Relaxed structures: Pm-3m NdCd(100) on Fm-3m BaO(100)

5 cells of NdCd(100) on 5 of BaO(100), with [01-2] along [01-3]; the film is strained by +2.0% and +2.0% in the plane and −4.3% along its normal. The learned potential PET-MAD placed the film on the substrate, for up to three pairs of terminations. DFT then relaxed up to 6 Å on each side of the interface, with the rest of the substrate held and the rest of the film rigid, and the same atoms of each slab alone.

The interface (35 Ba, 20 Cd, 20 Nd and 35 O atoms), relaxed in r2SCAN+rVV10:
110
Lattice="3.9007 7.8013 0 -7.8013 3.9007 0 0 0 48" pbc="T T F"
Ba -3.901 3.9 7.457
Ba 0 3.9 7.457
Ba -3.901 7.8 7.457
Ba -0.001 7.8 7.457
Ba 3.9 7.8 7.457
O -1.955 1.942 7.595
O -5.856 5.843 7.595
O -1.955 5.843 7.595
O 1.946 5.843 7.595
O -1.955 9.743 7.595
O -0.007 0.004 10.129
O -3.908 3.905 10.129
O -0.007 3.905 10.129
O -3.908 7.806 10.129
O -0.007 7.806 10.129
Ba -1.947 1.954 10.187
Ba -5.848 5.855 10.187
Ba -1.947 5.855 10.187
Ba 1.953 5.855 10.187
Ba -1.947 9.755 10.187
Ba 0 0 12.967
O -1.95 1.95 12.967
Ba -3.901 3.901 12.967
Ba 0 3.901 12.967
O -5.851 5.851 12.967
O -1.95 5.851 12.967
O 1.95 5.851 12.967
Ba -3.901 7.801 12.967
Ba 0 7.801 12.967
O -1.95 9.752 12.967
O 0 0 15.725
Ba -1.95 1.95 15.725
O -3.901 3.901 15.725
O 0 3.901 15.725
Ba -5.851 5.851 15.725
Ba -1.95 5.851 15.725
Ba 1.95 5.851 15.725
O -3.901 7.801 15.725
O 0 7.801 15.725
Ba -1.95 9.752 15.725
Ba 0 0 18.483
O -1.95 1.95 18.483
Ba -3.901 3.901 18.483
Ba 0 3.901 18.483
O -5.851 5.851 18.483
O -1.95 5.851 18.483
O 1.95 5.851 18.483
Ba -3.901 7.801 18.483
Ba 0 7.801 18.483
O -1.95 9.752 18.483
Ba -1.946 9.75 21.136
Ba -1.937 1.96 21.22
Ba -1.943 5.836 21.215
Ba 1.935 5.843 21.214
Ba -5.862 5.863 21.218
O -0.045 0.03 21.268
O -3.867 3.946 21.272
O -0.001 3.898 21.305
O -3.932 7.757 21.264
O 0.045 7.763 21.273
O -1.949 9.747 23.633
Ba -3.913 3.829 23.911
Ba -7.735 3.891 23.902
Ba -0.071 7.806 23.914
Ba -3.894 7.868 23.895
Ba -0.002 3.912 24.168
O -5.811 5.756 24.246
O -2.051 1.901 24.252
O 2.06 5.898 24.277
O -2.008 5.959 24.277
Nd -2.42 1.853 26.549
Nd -5.769 5.379 26.543
Nd 2.449 5.927 26.569
Nd -2.064 6.331 26.571
Nd -0.006 3.894 27.752
Cd -0.352 0.665 28.517
Cd -3.244 4.243 28.507
Cd 0.355 7.13 28.491
Cd -4.593 7.429 28.54
Cd -1.946 9.75 28.51
Nd -3.075 1.652 30.514
Nd -5.561 4.714 30.522
Nd -2.229 6.973 30.515
Nd -4.719 10.035 30.522
Nd 0.004 3.908 30.677
Cd -0.387 1.165 32.413
Cd -2.728 4.285 32.413
Cd 0.393 6.626 32.413
Cd -5.068 7.406 32.413
Cd -1.947 9.746 32.413
Nd 0.003 3.895 34.242
Nd -5.458 4.675 34.242
Nd -2.337 7.016 34.242
Nd 0.783 9.356 34.242
Nd -4.678 10.136 34.242
Cd -0.385 1.167 36.195
Cd -2.725 4.288 36.195
Cd 0.395 6.628 36.195
Cd -5.066 7.409 36.195
Cd -1.945 9.749 36.195
Nd 0.005 3.887 38.166
Nd -5.456 4.668 38.166
Nd -2.336 7.008 38.166
Nd 0.785 9.348 38.166
Nd -4.676 10.129 38.166
Cd -0.383 1.157 40.001
Cd -2.724 4.278 40.001
Cd 0.397 6.618 40.001
Cd -5.064 7.398 40.001
Cd -1.944 9.739 40.001

The strained slab of Pm-3m NdCd(100) alone (20 Cd and 20 Nd atoms), relaxed in r2SCAN+rVV10:
40
Lattice="3.9007 7.8013 0 -7.8013 3.9007 0 0 0 26.88" pbc="T T F"
Nd -0.007 3.839 7.162
Nd -5.471 4.617 7.16
Nd -2.349 6.96 7.159
Nd 0.773 9.302 7.161
Nd -4.692 10.08 7.162
Cd -0.398 1.108 8.787
Cd -2.739 4.233 8.786
Cd 0.378 6.572 8.787
Cd -5.077 7.347 8.787
Cd -1.96 9.688 8.786
Nd -0.008 3.839 10.691
Nd -5.47 4.617 10.692
Nd -2.349 6.96 10.694
Nd 0.772 9.302 10.691
Nd -4.692 10.08 10.691
Cd -0.399 1.109 12.534
Cd -2.74 4.229 12.534
Cd 0.381 6.57 12.534
Cd -5.08 7.35 12.534
Cd -1.959 9.69 12.534
Nd -0.009 3.839 14.362
Nd -5.47 4.62 14.362
Nd -2.349 6.96 14.362
Nd 0.771 9.3 14.362
Nd -4.69 10.08 14.362
Cd -0.397 1.112 16.316
Cd -2.737 4.232 16.316
Cd 0.383 6.573 16.316
Cd -5.078 7.353 16.316
Cd -1.957 9.693 16.316
Nd -0.007 3.832 18.287
Nd -5.468 4.612 18.287
Nd -2.348 6.952 18.287
Nd 0.773 9.293 18.287
Nd -4.688 10.073 18.287
Cd -0.395 1.101 20.121
Cd -2.736 4.222 20.121
Cd 0.385 6.562 20.121
Cd -5.076 7.342 20.121
Cd -1.955 9.683 20.121

The interface (35 Ba, 20 Cd, 20 Nd and 35 O atoms), relaxed in r2SCAN+rVV10:
110
Lattice="3.9007 7.8013 0 -7.8013 3.9007 0 0 0 46.08" pbc="T T F"
Ba -3.901 3.9 6.798
Ba 0 3.9 6.798
Ba -3.901 7.8 6.798
Ba -0.001 7.8 6.798
Ba 3.9 7.8 6.798
O -1.955 1.942 6.936
O -5.856 5.843 6.936
O -1.955 5.843 6.936
O 1.946 5.843 6.936
O -1.955 9.743 6.936
O -0.007 0.004 9.469
Ba -1.947 1.954 9.527
O -3.908 3.905 9.469
O -0.007 3.905 9.469
Ba -5.848 5.855 9.527
Ba -1.947 5.855 9.527
Ba 1.953 5.855 9.527
O -3.908 7.806 9.469
O -0.007 7.806 9.469
Ba -1.947 9.755 9.527
Ba 0 0 12.307
O -1.95 1.95 12.307
Ba -3.901 3.901 12.307
Ba 0 3.901 12.307
O -5.851 5.851 12.307
O -1.95 5.851 12.307
O 1.95 5.851 12.307
Ba -3.901 7.801 12.307
Ba 0 7.801 12.307
O -1.95 9.752 12.307
O 0 0 15.066
Ba -1.95 1.95 15.066
O -3.901 3.901 15.066
O 0 3.901 15.066
Ba -5.851 5.851 15.066
Ba -1.95 5.851 15.066
Ba 1.95 5.851 15.066
O -3.901 7.801 15.066
O 0 7.801 15.066
Ba -1.95 9.752 15.066
Ba 0 0 17.824
O -1.95 1.95 17.824
Ba -3.901 3.901 17.824
Ba 0 3.901 17.824
O -5.851 5.851 17.824
O -1.95 5.851 17.824
O 1.95 5.851 17.824
Ba -3.901 7.801 17.824
Ba 0 7.801 17.824
O -1.95 9.752 17.824
Ba -1.95 1.948 20.543
O -0.044 0.026 20.614
O -3.854 3.871 20.613
O -0.026 3.853 20.612
Ba -5.849 5.849 20.587
Ba -1.949 5.849 20.586
Ba 1.953 5.849 20.589
O -3.899 7.801 20.626
O 0.029 7.846 20.615
Ba -1.948 9.749 20.589
O -5.903 5.823 23.212
O -1.921 5.789 23.208
O 1.929 5.903 23.215
O -1.89 9.775 23.215
Ba 0.059 3.936 23.379
Ba -3.935 3.957 23.383
Ba -3.897 7.795 23.375
Ba -0.058 7.757 23.384
Ba -3.859 11.642 23.38
O -1.946 1.942 24.027
Cd -1.924 5.56 25.732
Cd -6.124 5.835 25.719
Cd 1.939 6.114 25.713
Cd -1.676 9.769 25.718
Nd -1.944 1.944 26.215
Cd -3.896 7.791 26.66
Nd 0.916 4.175 27.941
Nd -4.177 4.806 27.94
Nd -0.913 7.529 27.943
Nd -3.627 10.775 27.946
Cd -3.901 7.792 29.634
Cd 0.765 1.597 29.85
Cd -1.601 4.661 29.852
Cd 1.601 7.034 29.855
Cd -0.76 10.097 29.857
Nd -1.95 1.946 31.607
Nd 1.171 4.286 31.607
Nd -4.29 5.066 31.607
Nd -1.17 7.407 31.607
Nd -3.51 10.527 31.607
Cd -1.56 4.676 33.435
Cd -7.021 5.456 33.435
Cd 1.561 7.017 33.435
Cd -3.9 7.797 33.435
Cd -0.779 10.137 33.435
Nd -1.95 1.941 35.368
Nd 1.17 4.282 35.368
Nd -4.291 5.062 35.368
Nd -1.17 7.402 35.368
Nd -3.511 10.523 35.368
Cd -1.56 4.671 37.384
Cd -7.021 5.452 37.384
Cd 1.561 7.012 37.384
Cd -3.9 7.792 37.384
Cd -0.78 10.132 37.384
Nd -1.95 1.935 39.113
Nd 1.171 4.275 39.113
Nd -4.29 5.055 39.113
Nd -1.17 7.396 39.113
Nd -3.51 10.516 39.113

The strained slab of Pm-3m NdCd(100) alone (20 Cd and 20 Nd atoms), relaxed in r2SCAN+rVV10:
40
Lattice="3.9007 7.8013 0 -7.8013 3.9007 0 0 0 26.88" pbc="T T F"
Cd -4.694 2.346 7.044
Cd -1.547 4.677 7.048
Cd 1.566 6.976 7.046
Cd -6.993 5.451 7.052
Cd -3.917 7.791 7.056
Nd -1.949 1.931 8.809
Nd 1.167 4.273 8.834
Nd -4.277 5.057 8.828
Nd -1.166 7.407 8.818
Nd -3.51 10.522 8.826
Cd -1.559 4.668 10.742
Cd -7.022 5.447 10.743
Cd 1.561 7.015 10.742
Cd -3.894 7.791 10.743
Cd -0.773 10.129 10.741
Nd -1.948 1.939 12.576
Nd 1.173 4.28 12.576
Nd -4.288 5.06 12.576
Nd -1.168 7.4 12.576
Nd -3.508 10.521 12.576
Cd -1.558 4.67 14.404
Cd -7.019 5.45 14.404
Cd 1.563 7.01 14.404
Cd -3.898 7.79 14.404
Cd -0.777 10.131 14.404
Nd -1.948 1.935 16.337
Nd 1.172 4.276 16.337
Nd -4.289 5.056 16.337
Nd -1.168 7.396 16.337
Nd -3.509 10.517 16.337
Cd -1.558 4.665 18.353
Cd -7.019 5.445 18.353
Cd 1.563 7.006 18.353
Cd -3.898 7.786 18.353
Cd -0.778 10.126 18.353
Nd -1.948 1.929 20.082
Nd 1.173 4.269 20.082
Nd -4.288 5.049 20.082
Nd -1.168 7.389 20.082
Nd -3.508 10.51 20.082
